Relaxed crystal structures

Zr5O2N (C2/c), relaxed in LDA:
{"group": "C2/c", "cell": {"a": 10.773, "b": 5.546, "c": 8.205, "beta": 110.81}, "sites": [["Zr", "4e", 0, 0.1689, 0.25], ["Zr", "8f", 0.0959, 0.3268, 0.9461], ["Zr", "8f", 0.2018, 0.1615, 0.6487], ["O", "8f", 0.1036, 0.5003, 0.195], ["N", "4a", 0, 0, 0]]}
